Relaxed structures from a DFT study of the midpoint of the slip by 1/6[11-2] on (111) in a random fcc Ag0.75Mg0.25 alloy

They can include metastable forms and reference structures, such as a clean host or a free molecule. Learned potentials proposed many of the starting structures, and made any amorphous part.

The alloy (54 Ag and 18 Mg atoms), relaxed in r2SCAN with the slip held at 50% of its length:
72
Lattice="8.7623 -5.0589 0 0 10.1178 0 0.7302 0.4216 14.3828" pbc="T T T"
Ag 8.767 -1.707 1.136
Mg 4.372 0.852 1.129
Ag 2.933 3.312 1.136
Ag 5.848 3.357 1.149
Ag 7.297 0.813 1.212
Ag 8.757 3.337 1.222
Ag 1.488 5.879 1.201
Ag 4.389 5.885 1.212
Ag 7.275 5.9 1.178
Mg 5.884 -1.749 1.276
Mg 1.355 0.799 1.257
Ag 2.945 8.464 1.279
Mg 5.913 1.709 3.541
Ag 1.47 4.197 3.523
Ag 7.285 4.191 3.55
Ag 8.716 -3.361 3.563
Ag 7.291 -0.823 3.601
Ag 2.957 1.661 3.56
Mg 8.904 1.691 3.601
Ag 4.38 4.18 3.561
Ag 2.954 6.726 3.604
Ag 5.829 6.731 3.618
Ag 1.445 9.302 3.62
Mg 4.285 -0.895 3.766
Mg 1.356 2.616 5.849
Ag 7.292 2.511 5.948
Mg 4.401 2.559 5.94
Mg 8.642 4.971 5.897
Ag 7.281 -2.542 5.976
Ag 5.821 0.019 5.979
Ag 8.75 0.035 5.96
Ag 2.892 5.043 5.959
Ag 5.792 5.048 5.973
Ag 1.485 7.63 5.999
Ag 4.363 7.596 6.033
Ag 2.85 0.11 6.076
Ag 8.768 -1.697 8.328
Ag 7.316 0.86 8.338
Ag 5.811 3.354 8.338
Ag 1.444 5.933 8.349
Ag 5.863 -1.703 8.36
Mg 4.466 0.748 8.423
Mg 1.376 0.831 8.411
Ag 8.773 3.395 8.382
Ag 4.384 5.921 8.373
Ag 7.28 5.881 8.359
Ag 2.921 8.45 8.422
Mg 2.905 3.526 8.453
Ag 8.739 -3.425 10.742
Ag 7.29 -0.826 10.697
Ag 2.929 1.672 10.704
Ag 5.851 1.674 10.73
Ag 8.756 1.693 10.739
Ag 1.396 4.194 10.74
Mg 7.284 4.161 10.723
Ag 4.401 -0.853 10.799
Ag 4.386 4.229 10.751
Ag 2.89 6.708 10.763
Mg 5.779 6.814 10.771
Mg 1.574 9.218 10.886
Mg 8.004 -2.104 13.101
Mg 2.247 2.997 13.115
Mg 5.25 3.014 13.096
Ag 0.736 0.442 13.219
Ag 6.592 0.42 13.2
Ag 3.636 0.469 13.227
Ag 8.098 2.957 13.189
Ag 0.759 5.475 13.195
Ag 3.71 5.493 13.202
Ag 6.608 5.515 13.151
Ag 5.129 -2.067 13.283
Ag 2.243 8 13.273

The alloy (54 Ag and 18 Mg atoms), relaxed in r2SCAN with the slip held at 50% of its length:
72
Lattice="8.7615 -5.0585 0 0 10.117 0 -0.7301 0.4215 14.3843" pbc="T T T"
Ag 6.615 -3.79 1.335
Ag 5.121 -1.292 1.331
Ag 8 -1.256 1.337
Ag 2.244 -1.246 1.303
Ag 0.761 1.27 1.304
Ag 6.557 1.263 1.344
Ag 8.086 3.79 1.312
Mg 5.234 3.869 1.346
Ag 0.728 6.329 1.349
Mg 3.699 1.235 1.382
Ag 3.64 6.3 1.361
Mg 2.039 3.821 1.464
Mg 0.729 -0.389 3.636
Ag 8.043 -2.981 3.723
Mg 3.718 -0.568 3.744
Ag 6.558 -0.46 3.743
Ag 2.218 2.04 3.711
Mg 7.966 2.026 3.71
Ag 5.083 2.074 3.737
Ag 3.641 4.582 3.721
Ag 6.611 4.598 3.732
Ag 2.166 7.149 3.721
Ag 5.131 7.094 3.716
Ag 0.698 4.638 3.755
Mg 0.718 2.954 6
Ag 0.725 8.018 6.047
Ag 6.576 -2.153 6.109
Ag 2.194 0.398 6.082
Ag 8.057 0.414 6.144
Ag 6.584 2.914 6.082
Ag 2.191 5.47 6.118
Ag 5.08 5.451 6.092
Ag 3.677 7.991 6.099
Mg 5.21 0.412 6.154
Ag 3.631 2.901 6.17
Mg 7.934 5.401 6.18
Ag 0.703 1.318 8.411
Mg 5.205 3.789 8.379
Ag 2.208 8.813 8.433
Ag 5.103 -1.278 8.5
Ag 7.994 -1.26 8.487
Ag 6.547 1.262 8.52
Ag 8.046 3.779 8.502
Mg 2.063 3.879 8.494
Ag 3.662 6.282 8.514
Ag 6.554 6.302 8.535
Ag 0.716 6.351 8.509
Mg 3.564 1.174 8.598
Mg 0.843 -0.364 10.69
Ag 5.118 -2.949 10.896
Ag 8.067 -2.92 10.873
Ag 3.667 -0.432 10.905
Ag 6.566 -0.401 10.891
Ag 2.196 2.186 10.87
Ag 5.093 2.173 10.861
Ag 8.02 2.151 10.905
Ag 0.728 4.692 10.91
Mg 3.649 4.668 10.92
Ag 2.178 7.188 10.906
Mg 6.647 4.675 10.959
Ag -0.653 0.454 13.218
Mg 2.244 0.489 13.212
Ag 6.576 -2.091 13.255
Ag 5.098 0.434 13.267
Ag 8.008 0.448 13.28
Ag 0.758 3.015 13.294
Ag 3.642 2.991 13.338
Ag 6.506 2.988 13.277
Mg 2.194 5.502 13.323
Ag 5.118 5.53 13.262
Mg 0.579 8.041 13.305
Ag 3.583 8.018 13.281

The alloy (54 Ag and 18 Mg atoms), relaxed in r2SCAN with the slip held at 50% of its length:
72
Lattice="8.7615 -5.0585 0 0 10.117 0 0 -0.8431 14.3805" pbc="T T T"
Ag 7.343 -4.175 1.223
Ag 2.926 -1.689 1.191
Ag 5.889 -1.719 1.196
Ag 1.491 0.81 1.253
Ag 7.297 0.866 1.26
Ag 0.01 3.394 1.262
Ag 8.735 3.394 1.251
Mg 5.921 3.488 1.308
Ag 1.448 5.932 1.265
Ag 4.368 5.915 1.263
Mg 4.469 0.718 1.361
Mg 2.828 3.357 1.388
Mg 4.446 -1.757 3.604
Mg 1.456 8.477 3.607
Ag 8.742 -4.263 3.72
Ag 7.284 -1.743 3.726
Mg 8.718 0.72 3.712
Ag 2.927 0.819 3.701
Ag 1.428 3.35 3.749
Ag 4.38 3.315 3.716
Ag 5.855 5.826 3.687
Ag 2.903 5.878 3.704
Ag 5.851 0.818 3.771
Ag 7.334 3.303 3.75
Ag 2.923 -0.857 6.042
Mg 1.445 1.687 5.995
Ag 1.462 6.753 6.026
Ag 4.406 6.751 6.041
Ag 7.301 -3.423 6.104
Mg 5.923 -0.864 6.121
Ag 7.328 1.637 6.101
Ag 0.023 4.195 6.137
Ag 2.92 4.207 6.105
Ag 5.811 4.193 6.088
Ag 4.364 1.643 6.169
Mg 8.668 4.132 6.17
Ag 1.441 0.053 8.399
Mg 5.938 2.528 8.378
Ag 2.942 7.552 8.401
Ag 5.824 -2.546 8.478
Ag 8.722 -2.53 8.481
Ag 7.269 -0.009 8.504
Mg 2.794 2.62 8.486
Ag 4.39 5.02 8.49
Ag 7.288 5.036 8.525
Ag 1.443 5.086 8.489
Ag 0.024 7.575 8.494
Mg 4.293 -0.089 8.579
Mg 1.58 8.491 10.68
Ag 4.392 -1.683 10.887
Ag 7.29 -1.663 10.867
Ag 0.039 0.865 10.86
Ag 2.934 0.928 10.872
Ag 5.82 0.912 10.862
Ag 8.749 0.883 10.88
Ag 1.453 3.422 10.896
Mg 4.381 3.402 10.918
Ag 2.909 5.919 10.871
Ag 5.844 5.896 10.873
Mg 7.38 3.411 10.957
Ag 7.32 -3.357 13.207
Mg 2.964 -0.734 13.23
Ag 4.338 6.764 13.231
Ag 0.063 9.292 13.224
Ag 5.832 -0.821 13.254
Ag 8.745 -0.818 13.258
Ag 1.472 1.728 13.284
Ag 7.245 1.712 13.264
Mg 2.902 4.24 13.305
Ag 5.834 4.255 13.269
Mg 1.328 6.768 13.265
Ag 4.37 1.73 13.389

The alloy (54 Ag and 18 Mg atoms), relaxed in r2SCAN with the slip held at 50% of its length:
72
Lattice="8.7615 -5.0585 0 0 10.117 0 0.7301 0.4215 14.3864" pbc="T T T"
Ag 5.834 -1.727 1.222
Ag 8.749 -1.675 1.204
Ag 7.294 0.849 1.232
Ag 1.504 0.852 1.198
Ag 8.767 3.391 1.247
Ag 1.446 5.92 1.219
Ag 7.349 5.929 1.243
Ag 2.94 8.443 1.242
Mg 4.467 0.764 1.287
Mg 5.944 3.472 1.287
Ag 4.366 5.877 1.258
Mg 2.826 3.372 1.352
Mg 1.461 9.284 3.524
Ag 8.814 -3.387 3.647
Ag 7.278 -0.902 3.589
Ag 2.946 1.593 3.593
Mg 8.683 1.594 3.609
Ag 5.821 1.682 3.646
Ag 1.399 4.211 3.609
Ag 2.889 6.696 3.605
Ag 5.854 6.68 3.618
Mg 4.463 -0.967 3.748
Ag 4.363 4.165 3.665
Ag 7.353 4.212 3.658
Mg 2.198 2.969 5.932
Mg 6.614 0.371 6.039
Ag 8.046 2.89 6.046
Ag 2.195 8.026 6.004
Ag 5.155 -2.148 6.125
Ag 8.045 -2.135 6.085
Ag 3.622 0.413 6.086
Ag 0.77 5.477 6.097
Ag 3.663 5.485 6.1
Ag 6.543 5.455 6.085
Mg 0.623 0.35 6.162
Ag 5.103 2.901 6.157
Ag 3.663 -1.305 8.414
Ag 2.155 1.33 8.396
Mg 6.675 3.789 8.362
Ag 8.012 -3.809 8.514
Ag 6.566 -1.274 8.485
Ag 7.994 1.25 8.458
Ag 0.7 3.804 8.452
Mg 3.527 3.877 8.459
Ag 5.125 6.275 8.519
Ag 2.175 6.352 8.476
Ag 0.745 8.836 8.468
Mg 5.029 1.169 8.557
Mg 2.298 -0.358 10.669
Ag 0.76 2.138 10.847
Ag 3.667 2.188 10.843
Ag 6.563 2.17 10.837
Ag 6.574 -2.954 10.884
Ag 5.118 -0.421 10.88
Ag 8.026 -0.397 10.853
Ag 2.19 4.686 10.867
Mg 5.114 4.657 10.906
Mg 8.106 4.676 10.947
Ag 0.72 7.21 10.856
Ag 3.636 7.19 10.879
Ag 5.055 -2.088 13.249
Ag 8.033 -2.098 13.22
Ag 0.785 0.447 13.217
Ag 6.564 0.432 13.238
Mg 3.691 0.524 13.209
Ag 2.206 3.003 13.245
Ag 0.713 5.508 13.227
Ag 5.106 2.994 13.348
Ag 7.987 2.972 13.257
Mg 3.639 5.506 13.283
Ag 6.567 5.518 13.27
Mg 2.068 8.042 13.262

The alloy (54 Ag and 18 Mg atoms), relaxed in r2SCAN with the slip held at 50% of its length:
72
Lattice="8.7615 -5.0585 0 0 10.117 0 -0.7301 0.4215 14.3772" pbc="T T T"
Ag 7.343 -4.201 1.218
Ag 2.939 -1.671 1.215
Ag 5.852 -1.717 1.216
Ag 1.505 0.844 1.178
Ag 7.301 0.848 1.245
Ag -0.011 3.385 1.224
Ag 1.453 5.923 1.238
Ag 4.366 5.891 1.246
Mg 4.468 0.774 1.254
Mg 2.812 3.371 1.325
Mg 5.936 3.465 1.264
Ag 0.001 8.44 1.254
Mg 1.451 -0.813 3.525
Mg 4.457 -0.992 3.649
Ag 7.286 -0.874 3.641
Ag 2.956 1.603 3.569
Ag 5.822 1.645 3.641
Ag 0.016 1.656 3.602
Ag 1.437 4.215 3.626
Ag 4.366 4.166 3.601
Mg -0.083 6.669 3.643
Ag 2.901 6.721 3.613
Ag 5.863 6.685 3.596
Ag 7.33 4.179 3.655
Ag 2.912 -0.045 5.935
Mg 1.504 2.506 5.858
Ag 5.816 5.069 5.948
Ag 1.44 7.572 5.924
Ag 7.327 -2.56 5.989
Ag 4.364 2.484 6.001
Ag 0.033 5.037 6.033
Ag 2.93 5.034 6.018
Ag 4.39 7.577 6.021
Mg 5.906 -0.006 6.129
Ag 7.273 2.521 6.057
Mg -0.082 10.04 6.09
Mg 5.2 3.787 8.31
Ag 0.723 1.347 8.353
Mg 2.014 3.91 8.435
Ag 2.216 8.812 8.377
Ag 5.105 -1.322 8.497
Ag 7.959 -1.244 8.462
Mg 3.616 1.152 8.455
Ag 6.543 1.266 8.529
Ag 8.04 3.788 8.523
Ag 3.668 6.267 8.489
Ag 6.582 6.272 8.464
Ag 0.7 6.377 8.463
Mg 0.848 -0.352 10.648
Ag 8.066 -2.933 10.824
Ag 3.663 -0.412 10.846
Ag 2.213 2.189 10.782
Ag 5.086 2.182 10.827
Ag 6.562 -0.408 10.869
Ag 8.028 2.147 10.886
Ag 0.723 4.692 10.862
Mg 3.642 4.664 10.872
Mg 6.637 4.671 10.932
Ag 5.124 7.147 10.861
Ag 2.18 7.197 10.856
Ag 8.087 -4.621 13.196
Ag 6.578 -2.104 13.209
Ag 5.104 0.434 13.222
Ag 8.019 0.443 13.241
Mg 2.234 0.531 13.171
Ag 0.743 2.999 13.217
Ag 6.52 2.969 13.25
Ag 5.101 5.517 13.242
Ag 3.605 8.034 13.22
Ag 3.636 3.001 13.317
Mg 2.178 5.517 13.266
Mg 0.609 8.043 13.26

The alloy (54 Ag and 18 Mg atoms), relaxed in r2SCAN with the slip held at 50% of its length:
72
Lattice="8.7615 -5.0585 0 0 10.117 0 0 -0.8431 14.3975" pbc="T T T"
Ag 7.349 -4.198 1.195
Ag 2.937 -1.677 1.186
Ag 5.847 -1.72 1.179
Ag 8.749 -1.671 1.207
Ag 1.508 0.844 1.173
Mg 4.462 0.776 1.237
Ag 7.294 0.848 1.207
Mg 5.939 3.469 1.245
Ag 1.45 5.917 1.204
Ag 4.366 5.887 1.218
Ag 0.007 8.444 1.225
Mg 2.818 3.372 1.33
Mg 1.458 -0.808 3.516
Ag 5.861 -3.439 3.566
Mg 4.446 -0.991 3.612
Ag 7.289 -0.878 3.599
Ag 2.953 1.612 3.589
Mg 8.692 1.6 3.591
Ag 0.022 1.66 3.593
Ag 5.812 1.652 3.61
Ag 1.437 4.209 3.619
Ag 4.366 4.163 3.61
Ag 7.331 4.189 3.625
Ag 2.895 6.718 3.583
Ag 4.411 -2.549 5.949
Mg 1.459 2.524 5.895
Ag 1.448 7.591 5.907
Ag 7.317 -2.573 5.957
Ag 2.922 -0.021 5.962
Mg 5.937 -0.009 6.024
Ag 7.304 2.491 5.96
Ag 0.02 5.044 6.018
Ag 2.911 5.048 5.997
Ag 5.811 5.045 5.957
Mg 8.677 -5.133 6.061
Ag 4.358 2.48 6.056
Mg 5.915 3.424 8.235
Ag 2.943 -1.732 8.259
Ag 5.851 -1.718 8.344
Ag 7.298 -4.217 8.39
Ag 8.738 -1.703 8.359
Ag 1.458 0.841 8.36
Ag 7.256 0.851 8.409
Ag 8.748 3.348 8.367
Mg 2.793 3.481 8.389
Ag 1.427 5.943 8.381
Ag 4.38 5.873 8.38
Mg 4.321 0.728 8.501
Mg 1.569 8.496 10.631
Ag 7.294 -1.663 10.827
Ag 4.379 -1.63 10.786
Ag 0.01 0.871 10.838
Ag 2.924 5.913 10.849
Ag 5.84 5.898 10.837
Ag 2.907 0.949 10.882
Ag 5.845 0.899 10.881
Ag 1.455 3.42 10.852
Mg 4.392 3.371 10.896
Mg 7.382 3.388 10.92
Ag 0.013 5.933 10.851
Ag 7.3 -3.367 13.199
Ag 5.831 -0.839 13.211
Ag 8.743 -0.825 13.223
Mg 2.963 -0.744 13.175
Ag 5.839 4.258 13.233
Mg 1.339 6.772 13.244
Ag 4.329 6.781 13.195
Ag 0.061 9.292 13.191
Ag 1.46 1.742 13.252
Ag 4.374 1.739 13.348
Ag 7.267 1.707 13.252
Mg 2.908 4.244 13.264

The alloy (54 Ag and 18 Mg atoms), relaxed in r2SCAN with the slip held at 50% of its length:
72
Lattice="8.7615 -5.0585 0 0 10.117 0 0.7301 0.4215 14.3904" pbc="T T T"
Ag 1.494 0.834 1.1
Ag 5.868 -1.716 1.194
Ag 8.765 -1.676 1.181
Mg 4.45 0.763 1.186
Ag 7.302 0.839 1.215
Ag 8.756 3.391 1.222
Ag 1.457 5.926 1.212
Ag 4.372 5.903 1.25
Ag 7.347 5.921 1.188
Ag 2.931 8.449 1.178
Mg 2.816 3.367 1.291
Mg 5.929 3.468 1.252
Ag 2.953 1.603 3.537
Mg 1.453 9.315 3.497
Ag 8.782 -3.405 3.559
Mg 4.451 -0.987 3.602
Ag 7.301 -0.886 3.599
Ag 5.811 1.644 3.597
Mg 8.689 1.609 3.595
Ag 1.442 4.214 3.59
Ag 4.361 4.16 3.603
Ag 7.322 4.185 3.626
Ag 2.895 6.735 3.594
Ag 5.864 6.674 3.587
Mg 1.456 2.526 5.827
Ag 2.929 -0.023 5.937
Ag 1.453 7.605 5.925
Ag 7.311 -2.582 5.96
Mg 5.946 -0.01 6.016
Ag 8.79 -0.009 5.998
Ag 4.363 2.477 6.027
Ag 7.311 2.491 5.966
Ag 5.801 5.031 5.975
Mg 8.661 4.98 6.049
Ag 2.913 5.054 5.98
Ag 4.405 7.572 5.968
Ag 8.722 -1.684 8.321
Ag 1.434 0.891 8.26
Mg 5.94 3.371 8.269
Mg 2.788 3.458 8.325
Ag 2.937 8.392 8.308
Ag 5.834 -1.712 8.358
Ag 7.286 0.849 8.397
Ag 8.784 3.372 8.393
Ag 1.44 5.936 8.371
Ag 4.38 5.852 8.396
Ag 7.274 5.878 8.403
Mg 4.31 0.749 8.458
Mg 1.611 9.366 10.597
Ag 8.775 -3.324 10.702
Ag 7.3 -0.816 10.737
Ag 2.896 1.762 10.672
Ag 1.434 4.27 10.736
Ag 4.416 -0.872 10.755
Ag 5.837 1.756 10.758
Ag 8.784 1.765 10.793
Mg 4.336 4.191 10.797
Ag 5.835 6.714 10.787
Ag 2.925 6.757 10.791
Mg 7.384 4.273 10.878
Ag 0.714 0.406 13.115
Mg 3.661 0.526 13.06
Ag 5.084 -2.056 13.229
Ag 8.042 -2.097 13.177
Ag 6.567 0.427 13.191
Ag 2.211 3.004 13.176
Ag 0.738 5.492 13.219
Ag 7.978 2.942 13.267
Ag 5.109 3.009 13.301
Ag 6.559 5.529 13.263
Mg 3.697 5.557 13.277
Mg 2.054 8.021 13.256
